Relaxed crystal structures

NaSbBr2F4 (P42/m), relaxed in r2SCAN:
{"group": "P4_2/m", "cell": {"a": 5.969, "c": 9.704}, "sites": [["Na", "2e", 0, 0, 0.25], ["Sb", "2c", 0, 0.5, 0], ["Br", "4j", 0.3209, 0.2356, 0], ["F", "8k", 0.1364, 0.6835, 0.1407]]}

KNaMg2F6 (I4mm), relaxed in r2SCAN:
{"group": "I4mm", "cell": {"a": 5.572, "c": 7.891}, "sites": [["K", "2a", 0, 0, 0], ["Na", "2a", 0, 0, 0.5343], ["Mg", "4b", 0, 0.5, 0.2482], ["F", "4b", 0, 0.5, -0.0031], ["F", "8c", 0.2541, 0.2541, 0.2431]]}

RbNaMg2F6 (I4mm), relaxed in r2SCAN:
{"group": "I4mm", "cell": {"a": 5.641, "c": 7.995}, "sites": [["Rb", "2a", 0, 0, 0], ["Na", "2a", 0, 0, 0.5462], ["Mg", "4b", 0, 0.5, 0.2481], ["F", "4b", 0, 0.5, -0.0036], ["F", "8c", 0.2558, 0.2558, 0.2416]]}

RbNaMg2F6 (R3), relaxed in r2SCAN:
{"group": "R3", "cell": {"a": 5.614, "c": 13.877}, "sites": [["Rb", "3a", 0, 0, 0], ["Na", "3a", 0, 0, 0.4785], ["Mg", "3a", 0, 0, 0.2502], ["Mg", "3a", 0, 0, 0.7515], ["F", "9b", 0.0066, 0.4895, 0.005], ["F", "9b", 0.1215, 0.7876, 0.8348]]}

RbNaMg2F6 (R3), relaxed in PBEsol:
{"group": "R3", "cell": {"a": 5.624, "c": 13.905}, "sites": [["Rb", "3a", 0, 0, 0], ["Na", "3a", 0, 0, 0.4797], ["Mg", "3a", 0, 0, 0.2504], ["Mg", "3a", 0, 0, 0.7517], ["F", "9b", 0.0063, 0.4876, 0.005], ["F", "9b", 0.1191, 0.7852, 0.8349]]}

NaTlMg2F6 (R3), relaxed in r2SCAN:
{"group": "R3", "cell": {"a": 5.627, "c": 13.94}, "sites": [["Tl", "3a", 0, 0, 0], ["Na", "3a", 0, 0, 0.4779], ["Mg", "3a", 0, 0, 0.2505], ["Mg", "3a", 0, 0, 0.7522], ["F", "9b", 0.007, 0.4874, 0.0057], ["F", "9b", 0.1154, 0.7819, 0.8355]]}

RbNaMg2F6 (Pmc21), relaxed in r2SCAN:
{"group": "Pmc2_1", "cell": {"a": 7.944, "b": 5.624, "c": 5.641}, "sites": [["Na", "2a", 0, 0.7782, 0.04], ["Rb", "2b", 0.5, 0.7507, -0.0091], ["Mg", "4c", 0.2433, 0.7489, 0.4929], ["F", "2a", 0, 0.7807, 0.4811], ["F", "2b", 0.5, 0.7423, 0.4918], ["F", "4c", 0.2302, 0.5045, 0.2371], ["F", "4c", 0.2446, 0.0001, 0.7409]]}

RbNaMg2F6 (Cmcm), relaxed in r2SCAN:
{"group": "Cmcm", "cell": {"a": 7.967, "b": 7.983, "c": 7.922}, "sites": [["Rb", "4c", 0, 0.002, 0.25], ["Na", "4c", 0, 0.5283, 0.25], ["Mg", "8d", 0.25, 0.25, 0], ["F", "8e", 0.2583, 0, 0], ["F", "8f", 0, 0.2573, 0.0044], ["F", "8g", 0.2389, 0.7435, 0.25]]}

RbNaMg2F6 (Cmc21), relaxed in r2SCAN:
{"group": "Cmc2_1", "cell": {"a": 7.975, "b": 7.983, "c": 7.943}, "sites": [["Rb", "4a", 0, 0.0007, 0], ["Na", "4a", 0, 0.4859, 0.4487], ["Mg", "8b", 0.2493, 0.2513, 0.7462], ["F", "4a", 0, 0.2564, 0.2445], ["F", "4a", 0, 0.2597, 0.7591], ["F", "8b", 0.2395, 0.2555, 0.4974], ["F", "8b", 0.2428, 0.4989, 0.2516]]}
